Relaxed structures from a DFT study of an O vacancy near the interface of SiO2 on the polar faces of GaN

They can include metastable forms and reference structures, such as a clean host or a free molecule. Learned potentials proposed many of the starting structures, and made any amorphous part.

A periodic cell (Ga158H12N150O145Si66, charge -2), relaxed in HSE06:
531
Lattice="11.0371 11.4701 0 -11.9201 11.4701 0 0.483 -0.349 25.1699" pbc="T T T"
N -9.183 8.865 0.446
N 2.305 8.866 0.447
N -3.015 7.223 0.504
N -3.467 18.692 0.524
N -6.884 11.131 0.605
N 4.594 11.131 0.62
N -2.093 4.199 0.703
N 3.225 5.748 0.727
N 0.123 6.495 0.728
N -6.064 8.031 0.683
N 5.409 8.03 0.706
N -2.541 15.668 0.704
N 5.81 16.365 0.738
N 2.783 17.218 0.711
N -0.326 17.96 0.725
N -0.764 9.581 0.825
N -3.757 10.371 0.842
N 1.452 11.946 0.849
N 0.569 14.952 0.849
N -5.673 16.366 0.756
N -1.214 21.048 0.837
N -1.165 1.204 0.917
N 1.012 3.483 0.863
N 7.72 10.369 0.858
N -10.036 11.942 0.869
N -1.605 12.674 0.905
N -4.723 13.412 0.9
N 6.759 13.41 0.903
N -7.808 14.208 0.975
N 3.673 14.204 0.964
Ga -7.404 9.366 1.22
Ga 4.071 9.366 1.239
Ga -3.462 5.451 1.264
Ga 1.883 7.079 1.281
Ga -1.219 7.754 1.263
Ga -4.276 8.564 1.325
Ga 7.197 8.564 1.345
Ga -10.455 10.102 1.338
Ga 1.031 10.105 1.327
Ga -3.907 16.916 1.279
Ga 1.438 18.543 1.268
Ga -1.666 19.219 1.266
Ga -2.5 2.45 1.447
Ga -0.353 4.755 1.376
Ga 4.999 6.217 1.387
Ga -5.161 11.6 1.39
Ga 6.317 11.601 1.402
Ga -8.201 12.368 1.36
Ga 3.277 12.369 1.368
Ga -2.942 13.915 1.443
Ga 2.324 15.478 1.433
Ga -0.798 16.22 1.372
Ga 4.559 17.689 1.364
Ga 0.563 1.72 1.517
Ga 2.767 4.01 1.451
Ga -2.021 10.904 1.494
Ga 9.454 10.904 1.507
Ga 0.123 13.187 1.502
Ga -6.038 14.669 1.538
Ga 5.44 14.672 1.523
N -3.411 5.51 3.247
N -1.22 7.79 3.243
N -7.383 9.332 3.209
N 4.094 9.331 3.231
N 1.46 18.53 3.238
N -1.667 19.259 3.246
N -0.326 4.738 3.327
N -6.486 6.269 3.297
N 4.99 6.269 3.322
N 1.904 7.061 3.257
N -4.28 8.549 3.268
N 7.192 8.549 3.289
N -10.455 10.083 3.286
N 1.027 10.083 3.281
N -5.161 11.606 3.341
N -8.237 12.375 3.332
N 3.24 12.371 3.335
N -0.771 16.205 3.32
N -3.857 16.977 3.261
N 0.588 1.692 3.429
N -2.521 2.452 3.392
N 2.773 3.992 3.378
N -2.054 10.858 3.409
N 9.421 10.859 3.424
N 6.314 11.603 3.353
N 0.146 13.158 3.414
N -2.962 13.919 3.386
N -6.045 14.673 3.444
N 5.433 14.673 3.43
N 2.33 15.459 3.359
Ga 0.124 6.539 3.917
Ga -2.964 7.275 3.939
Ga -6.057 8.063 3.915
Ga 5.417 8.062 3.938
Ga -9.123 8.827 3.928
Ga 2.349 8.832 3.947
Ga 2.78 17.254 3.938
Ga -0.315 18.005 3.905
Ga -3.408 18.741 3.945
Ga -1.185 1.183 4.035
Ga 1.006 3.488 4.01
Ga -2.098 4.256 3.97
Ga -5.156 5.011 3.972
Ga 3.22 5.784 3.962
Ga -0.732 9.556 3.957
Ga -3.834 10.329 3.972
Ga 7.64 10.327 3.983
Ga -6.926 11.093 3.96
Ga 4.547 11.093 3.973
Ga -10.001 11.859 3.975
Ga 1.472 11.859 3.976
Ga -1.626 12.65 4.03
Ga -4.719 13.382 4.021
Ga 6.754 13.385 4.015
Ga -7.828 14.161 4.014
Ga 3.648 14.163 4.002
Ga 0.564 14.953 3.997
Ga -2.541 15.717 3.974
Ga -5.6 16.477 3.992
Ga -1.173 21.022 3.958
N 1.01 3.472 5.935
N -2.094 4.252 5.913
N -5.157 5.007 5.908
N 3.238 5.773 5.902
N 0.137 6.534 5.881
N -2.955 7.283 5.891
N -6.038 8.058 5.869
N 5.434 8.057 5.902
N -9.116 8.838 5.874
N 2.355 8.84 5.902
N -0.721 9.568 5.899
N -3.827 10.332 5.911
N 7.646 10.329 5.93
N -6.917 11.102 5.907
N 4.554 11.097 5.927
N -10.012 11.859 5.919
N 1.46 11.858 5.918
N -4.726 13.395 5.947
N 6.746 13.392 5.943
N 3.65 14.169 5.94
N 0.567 14.938 5.917
N -2.54 15.717 5.916
N -5.607 16.479 5.931
N 2.796 17.244 5.87
N -0.302 18.006 5.864
N -3.405 18.754 5.899
N -1.161 21.035 5.901
N -1.18 1.171 5.973
N -1.622 12.638 5.961
N -7.828 14.172 5.955
Ga -2.527 2.46 6.542
Ga -0.319 4.743 6.539
Ga 1.914 7.049 6.517
Ga 2.322 15.475 6.542
Ga -0.757 16.214 6.522
Ga 1.481 18.521 6.501
Ga -1.637 19.267 6.539
Ga 0.611 1.678 6.574
Ga 2.766 4 6.566
Ga -3.415 5.519 6.59
Ga -6.483 6.278 6.55
Ga 4.996 6.277 6.582
Ga -1.197 7.809 6.554
Ga -4.276 8.557 6.564
Ga 7.199 8.552 6.578
Ga -7.351 9.321 6.559
Ga 4.118 9.319 6.583
Ga -10.444 10.084 6.58
Ga 1.016 10.095 6.601
Ga -2.053 10.83 6.564
Ga 9.428 10.825 6.552
Ga -5.146 11.603 6.572
Ga 6.324 11.607 6.572
Ga -8.25 12.366 6.563
Ga 3.213 12.373 6.562
Ga 0.158 13.149 6.581
Ga -2.958 13.917 6.566
Ga -6.043 14.688 6.569
Ga 5.428 14.697 6.553
Ga -3.855 16.983 6.595
N 1.942 7.051 8.44
N -0.759 16.208 8.446
N 1.508 18.531 8.418
N 0.627 1.67 8.524
N 2.74 4.013 8.501
N -0.32 4.722 8.476
N -3.429 5.508 8.545
N 5.006 6.272 8.539
N -1.195 7.814 8.501
N -4.258 8.557 8.503
N 7.212 8.558 8.537
N -7.329 9.324 8.497
N -10.439 10.09 8.543
N -2.029 10.815 8.492
N 9.451 10.814 8.494
N -5.127 11.61 8.505
N 6.339 11.61 8.52
N -8.255 12.373 8.5
N 3.211 12.376 8.501
N 0.179 13.148 8.514
N -2.961 13.913 8.488
N 8.5 13.924 8.463
N -6.05 14.696 8.51
N 5.425 14.701 8.491
N 2.304 15.487 8.463
N -3.876 16.985 8.548
N 4.564 17.734 8.487
N -1.645 19.274 8.482
N 4.138 9.317 8.55
N 1.017 10.106 8.568
Ga 0.169 6.533 9.012
Ga 9.847 12.645 9.016
Ga 3.623 14.206 9.048
Ga -0.256 18.003 8.997
Ga -2.091 4.225 9.128
Ga 2.334 8.81 9.147
Ga -6.896 11.119 9.137
Ga 4.554 11.142 9.119
Ga -1.609 12.617 9.108
Ga -4.725 13.402 9.147
Ga 6.738 13.423 9.126
Ga -7.845 14.192 9.07
Ga -2.517 15.698 9.109
Ga 0.995 3.464 9.185
Ga 3.23 5.777 9.183
Ga -2.954 7.29 9.188
Ga -6.01 8.027 9.174
Ga 5.474 8.027 9.209
Ga -9.09 8.807 9.16
Ga -3.782 10.34 9.188
Ga 7.691 10.344 9.167
Ga -9.984 11.858 9.224
Ga 0.557 14.943 9.166
Ga -5.636 16.451 9.25
Ga 5.832 16.466 9.232
Ga 2.796 17.25 9.152
Ga -3.389 18.753 9.2
Ga -1.146 21.014 9.205
Ga -0.74 9.577 9.269
Ga 1.464 11.891 9.268
N 0.24 6.522 10.877
N 9.818 12.655 10.892
N 3.575 14.235 10.926
N -0.197 18.026 10.86
N -1.613 12.611 10.964
N -7.908 14.23 10.952
N -2.528 15.708 11.025
N -2.1 4.198 11.06
N 3.245 5.771 11.103
N -5.97 7.997 11.094
N -9.044 8.815 11.076
N 2.388 8.809 11.092
N -3.741 10.335 11.103
N 7.761 10.372 11.11
N -6.892 11.169 11.059
N 4.557 11.155 11.091
N -4.754 13.424 11.094
N 6.706 13.425 11.07
N 0.514 14.977 11.114
N 2.817 17.249 11.064
N 0.92 3.432 11.2
N -2.929 7.25 11.159
N 5.498 8.053 11.226
N 5.796 16.423 11.242
N -3.393 18.743 11.177
N -1.11 20.963 11.225
N -0.691 9.509 11.291
N -9.966 11.869 11.278
N 1.512 11.899 11.279
N -5.684 16.426 11.263
Ga 4.142 9.351 11.455
Ga -0.359 4.844 11.606
Ga -2.931 13.893 11.602
Ga -0.774 16.329 11.573
Ga 0.472 1.572 11.67
Ga -1.107 7.629 11.653
Ga -7.275 9.335 11.665
Ga 9.566 10.904 11.672
Ga -5.085 11.613 11.737
Ga 6.371 11.632 11.685
Ga -8.122 12.487 11.703
Ga 3.307 12.525 11.709
Ga 8.5 13.883 11.658
Ga -6.166 14.569 11.723
Ga 5.294 14.595 11.703
Ga 2.295 15.499 11.748
Ga -1.549 19.077 11.659
Ga 2.742 3.996 11.782
Ga -3.441 5.449 11.754
Ga 1.91 7.01 11.781
Ga -4.23 8.577 11.808
Ga -3.866 16.907 11.764
Ga 1.5 18.498 11.756
Ga 7.289 8.622 11.872
Ga -10.337 10.005 11.9
Ga 1.099 10.067 11.896
Ga 0.06 13.196 11.93
Ga 4.491 17.777 11.929
Ga 4.929 6.267 11.966
Ga -2.023 10.922 11.993
O -0.814 5.995 13.077
O -1.266 17.488 13.056
O 10.496 11.768 13.187
O -7.036 13.47 13.207
O 4.456 13.514 13.187
H 2.737 3.955 13.312
H 1.702 6.944 13.296
H 2.314 15.402 13.278
H 1.29 18.373 13.269
O -6.876 9.494 13.396
O 6.2 11.298 13.423
O 8.507 13.456 13.421
O -2.747 13.659 13.384
O -3.273 5.274 13.542
O -4.992 11.357 13.512
O -4.336 8.779 13.627
O -3.706 16.738 13.553
O 7.416 8.947 13.665
O 1.468 9.773 13.658
Si -1.488 12.694 13.747
O 0.942 21.129 13.653
O 4.763 6.396 13.797
O 4.282 17.864 13.763
Si -5.445 9.895 14.045
Si -1.866 5.553 14.241
Si 9.375 12.384 14.245
Si -2.287 17.013 14.24
Si 7.067 10.356 14.385
O 8.471 11.133 14.764
Si -6.994 13.837 14.808
Si 4.521 13.87 14.789
O -5.88 15.036 14.887
O 5.632 15.066 14.887
O -1.368 4.24 15.02
O 3.121 8.061 14.981
Si -9.237 9.433 14.982
Si 2.351 9.484 14.955
O 3.521 10.616 15.002
O -1.749 15.727 15.031
Si 3.906 6.657 15.14
Si 3.456 18.142 15.119
O 2.626 19.519 15.091
O -8.338 10.764 15.241
O 2.796 5.468 15.339
O -1.873 6.811 15.267
O -1.193 13.077 15.324
O -8.441 14.372 15.299
O 3.081 14.358 15.324
O 2.377 16.925 15.327
O -2.332 18.279 15.26
O -0.898 1.662 15.459
O -5.77 10.085 15.637
O 0.959 3.493 15.706
O 6.087 10.212 15.681
O 4.984 12.64 15.722
O 0.563 14.954 15.709
O -6.603 12.615 15.778
Si 2.478 3.998 15.928
Si -0.993 14.594 15.893
Si 2.069 15.467 15.926
Si -0.602 3.178 15.952
O -4.096 5.767 16.039
Si 4.737 11.059 15.975
O -4.575 17.249 16.03
Si -6.988 11.06 16.068
Si -5.155 15.719 16.163
Si 6.337 15.722 16.185
O 1.459 9.575 16.29
O 0.818 20.836 16.262
Si -2.973 6.892 16.432
Si -3.434 18.362 16.421
O -6.677 6.722 16.523
O 4.771 6.729 16.558
O -3.347 8.452 16.674
O 8.101 8.456 16.663
O -4.025 14.712 16.702
O 7.45 14.694 16.74
O -1.059 9.846 16.846
O -1.566 21.349 16.981
O -6.305 15.848 17.305
O 5.19 15.86 17.324
O -1.564 14.645 17.431
O -1.136 3.286 17.497
O 2.635 4.062 17.516
Si -2.534 9.598 17.482
Si 0.421 9.589 17.492
Si 8.87 9.588 17.54
O 4.284 10.797 17.506
O 2.219 15.543 17.516
Si -0.073 21.016 17.544
O -7.318 10.795 17.618
O -3.477 10.901 17.668
O 7.954 10.906 17.744
Si 4.828 17.361 17.843
O -2.819 17.895 17.844
Si 5.268 5.865 17.861
O -2.363 6.416 17.858
Si -3.088 14.589 18.017
Si -2.663 3.145 18.073
O 0.485 8.17 18.298
O -0.04 19.643 18.426
O -10.584 10.771 18.497
O 0.834 10.796 18.512
O 6.605 6.337 18.702
O -4.876 6.381 18.684
O -3.37 13.223 18.815
Si 2.726 4.826 18.913
O 4.066 5.744 18.935
O 8.133 13.237 18.868
Si 2.303 16.313 18.907
O 3.627 17.254 18.919
O -2.141 9.171 19.001
Si 4.409 11.294 19.035
Si -3.959 11.737 18.99
Si -3.768 17.368 19.047
O -3.118 4.317 19.107
Si -3.344 5.924 19.052
O 9.175 9.096 19.056
Si -7.078 11.283 19.123
Si 7.512 11.761 19.06
O -3.504 15.766 19.067
O 1.449 5.793 19.151
O -5.537 11.735 19.218
O 1.013 17.256 19.17
O 5.927 11.788 19.255
O 3.485 12.61 19.254
O -7.955 12.622 19.38
Si 0.973 7.282 19.564
Si 0.525 18.727 19.632
O 2.807 3.627 19.978
O 3.989 10.044 20.005
Si -10.773 11.275 20.03
Si 0.708 11.311 20.048
O 2.416 15.11 19.966
O -7.477 10.032 20.097
O 2.257 8.016 20.214
O 1.589 1.342 20.305
Si -2.074 10.075 20.347
O -3.364 11.032 20.33
O 1.172 12.842 20.3
Si -8.87 13.55 20.34
Si 2.647 13.551 20.28
O 1.818 19.459 20.268
O -2.877 6.585 20.443
Si 9.362 10.034 20.366
O 8.103 11.042 20.397
O 10.638 11.022 20.4
O -3.3 18.011 20.45
O -0.825 11.087 20.478
O -0.251 7.103 20.635
O -0.678 18.507 20.719
Si 2.837 9.349 20.922
Si -8.655 9.334 20.967
O -9.875 10.391 21.036
O 1.629 10.416 21.022
Si -1.714 7.336 21.28
Si -2.157 18.769 21.309
O -2.001 8.92 21.458
O -2.43 20.359 21.484
O 3.511 13.635 21.641
O -8.057 13.673 21.732
O -6.575 11.544 22.343
O 3.226 8.909 22.442
O 4.901 11.506 22.36
O -8.272 8.923 22.495
O -1.829 6.752 22.812
Si -7.123 12.963 22.825
Si 4.384 12.951 22.796
O -2.293 18.198 22.842
O -5.755 8.973 23.405
O 5.72 8.97 23.43
O 4.937 4.527 23.496
O -0.416 4.611 23.547
O 1.13 7.654 23.531
O 5.596 13.726 23.548
O 4.486 15.963 23.496
O -0.861 16.067 23.547
O 0.658 19.126 23.546
O -1.678 2.244 23.618
O -3.111 4.413 23.636
O 2.338 5.054 23.572
O -5.917 13.739 23.584
O -2.128 13.709 23.619
O -3.562 15.875 23.643
O 1.894 16.535 23.557
O -4.5 6.579 23.652
O 6.966 6.578 23.677
O 0.682 12.649 23.736
O 1.124 1.195 23.756
O 4.263 6.94 23.829
O -3.159 8.648 23.824
O 8.318 8.648 23.84
Si 2.306 8.7 23.784
Ga -5.88 10.714 23.778
O -1.572 10.661 23.828
Ga 5.601 10.71 23.804
O 9.905 10.664 23.84
O -4.134 11.229 23.808
O 7.346 11.229 23.826
O 3.844 18.393 23.806
Si 1.824 20.176 23.812
Ga 0.774 5.904 23.943
Si -2.948 7.065 23.937
O -9.856 10.206 23.894
O 1.685 10.209 23.87
O 3.252 12.534 23.948
Ga 0.323 17.368 23.937
O -8.22 12.483 23.985
Ga -5.321 15.49 23.979
Ga 6.164 15.482 23.96
Si -3.403 18.534 23.961
Ga -0.621 0.901 24.118
Si -1.68 3.78 24.051
Si 3.782 5.404 24.104
Si -5.737 7.574 24.087
Si 5.73 7.573 24.111
Ga -1.062 12.369 24.106
Si -2.129 15.245 24.053
Si 3.343 16.868 24.088
Si -3.035 10.179 24.248
Si 8.444 10.177 24.264
Si -9.616 11.748 24.288
Si 1.881 11.756 24.265
H 1.505 3.076 25.012
H -0.334 9.349 24.98
H -4.267 13.03 25.047
H 7.219 13.02 25.049
H 1.058 14.547 24.998
H -0.783 20.821 24.993
H -7.236 13.879 25.133
H 4.23 13.864 25.12
